Relaxed structures: R3m KNO3(11-20) on F-43m CdTe(110)

5 cells of KNO3(11-20) on 4 of CdTe(110), with [0001] along [1-1-2]; the film is strained by −2.9% and −4.0% in the plane and +2.2% along its normal. The learned potential PET-MAD placed the film on the substrate, for up to three pairs of terminations. DFT then relaxed up to 6 Å on each side of the interface, with the rest of the substrate held and the rest of the film rigid, and the same atoms of each slab alone.

The strained slab of R3m KNO3(11-20) alone (35 K, 35 N and 105 O atoms), relaxed in r2SCAN+rVV10:
175
Lattice="4.6152 6.5269 0 -13.8457 6.5269 0 0 0 32" pbc="T T F"
O -3.707 2.877 6.734
O 1.827 5.49 6.733
O -4.634 6.794 6.732
O -11.095 8.102 6.734
O -5.557 10.712 6.733
K 0.752 3.143 7.644
K -5.707 4.447 7.644
K -12.169 5.754 7.644
K -0.171 7.058 7.644
K -6.63 8.364 7.644
O -1.778 2.531 7.651
N -2.923 3.025 7.699
N 2.615 5.635 7.696
O -2.701 6.448 7.655
N -3.846 6.94 7.696
O -9.16 7.753 7.653
N -10.304 8.247 7.696
O -3.622 10.363 7.654
N -4.765 10.856 7.696
O -10.082 11.67 7.654
O -3.305 3.637 8.73
O -9.766 4.943 8.728
O 2.234 6.248 8.728
O -4.226 7.553 8.728
O -10.69 8.86 8.728
O 0.422 1.031 9.345
O -0.501 4.946 9.347
O -6.962 6.252 9.345
O -1.425 8.862 9.347
O -7.885 10.169 9.346
K -1.936 1.882 10.425
O 1.024 3.836 10.415
N 0.022 4.584 10.426
O -5.438 5.141 10.415
K -2.859 5.798 10.425
N -6.44 5.889 10.425
O -11.897 6.445 10.414
K -9.319 7.104 10.425
N -12.901 7.194 10.426
O 0.102 7.749 10.415
N -0.901 8.498 10.426
O -6.361 9.058 10.415
K -3.782 9.715 10.425
N -7.362 9.805 10.425
K -10.243 11.021 10.425
O 0.431 1.014 11.518
O -0.49 4.93 11.516
O -6.951 6.236 11.516
O -1.415 8.847 11.517
O -7.874 10.152 11.515
O -3.266 3.624 12.12
O -9.727 4.93 12.12
O 2.272 6.235 12.12
O -4.189 7.54 12.12
O -10.65 8.846 12.12
O -1.738 2.588 13.219
K 0.833 3.163 13.223
N -2.753 3.297 13.221
O -8.199 3.893 13.219
K -5.628 4.468 13.223
N -9.214 4.603 13.221
K -12.09 5.773 13.223
N 2.785 5.908 13.221
O -2.661 6.504 13.219
K -0.09 7.079 13.223
N -3.676 7.214 13.221
O -9.122 7.809 13.219
K -6.552 8.384 13.223
N -10.137 8.519 13.221
O -10.045 11.725 13.219
O -3.262 3.626 14.323
O -9.723 4.931 14.323
O 2.276 6.237 14.323
O -4.185 7.542 14.323
O -10.646 8.848 14.323
O 0.426 1.014 14.899
O -0.497 4.93 14.899
O -6.958 6.235 14.899
O -1.42 8.846 14.899
O -7.881 10.151 14.899
K -1.936 1.857 16.003
O 1.031 3.893 15.998
N 0.016 4.603 16
O -5.43 5.199 15.998
K -2.859 5.773 16.003
N -6.445 5.908 16
O -11.892 6.504 15.998
K -9.321 7.079 16.003
N -12.906 7.214 16
O 0.108 7.809 15.998
N -0.907 8.519 16
O -6.353 9.115 15.998
K -3.782 9.689 16.003
N -7.368 9.824 16
K -10.244 10.995 16.003
O 0.43 1.015 17.102
O -0.493 4.931 17.102
O -6.954 6.237 17.102
O -1.416 8.848 17.102
O -7.877 10.153 17.102
O -3.266 3.624 17.678
O -9.727 4.93 17.678
O 2.272 6.235 17.678
O -4.189 7.54 17.678
O -10.65 8.846 17.678
O -1.738 2.588 18.778
K 0.833 3.163 18.782
N -2.753 3.297 18.78
O -8.199 3.893 18.778
K -5.628 4.468 18.782
N -9.214 4.603 18.78
K -12.09 5.773 18.782
N 2.785 5.908 18.78
O -2.661 6.504 18.778
K -0.09 7.079 18.782
N -3.676 7.214 18.78
O -9.122 7.809 18.778
K -6.552 8.384 18.782
N -10.137 8.519 18.78
O -10.045 11.725 18.778
O -3.262 3.626 19.882
O -9.723 4.931 19.882
O 2.276 6.237 19.882
O -4.185 7.542 19.882
O -10.646 8.848 19.882
O 0.439 1.028 20.505
O -0.484 4.944 20.505
O -6.945 6.25 20.505
O -1.407 8.861 20.505
O -7.868 10.166 20.505
K -1.941 1.862 21.599
O 1.025 3.84 21.599
N 0.028 4.592 21.592
O -5.437 5.146 21.599
K -2.864 5.778 21.599
N -6.433 5.898 21.592
O -11.898 6.451 21.599
K -9.325 7.084 21.599
N -12.895 7.203 21.592
O 0.101 7.756 21.599
N -0.895 8.508 21.592
O -6.36 9.062 21.599
K -3.787 9.694 21.599
N -7.356 9.814 21.592
K -10.248 11 21.599
O 0.431 1.033 22.673
O -0.492 4.949 22.673
O -6.953 6.255 22.673
O -1.415 8.866 22.673
O -7.876 10.171 22.673
O -3.282 3.627 23.317
O -9.743 4.932 23.317
O 2.256 6.237 23.317
O -4.205 7.543 23.317
O -10.666 8.848 23.317
O -1.748 2.566 24.418
N -2.898 3.038 24.362
K 0.772 3.15 24.38
O -8.21 3.871 24.418
K -5.689 4.456 24.38
N 2.641 5.648 24.362
K -12.15 5.761 24.38
O -2.671 6.482 24.418
N -3.821 6.954 24.362
K -0.151 7.066 24.38
O -9.133 7.787 24.418
N -10.282 8.259 24.362
K -6.612 8.372 24.38
N -4.744 10.87 24.362
O -10.056 11.703 24.418
O -3.691 2.891 25.319
O 1.848 5.502 25.319
O -4.614 6.807 25.319
O -11.075 8.113 25.319
O -5.537 10.723 25.319
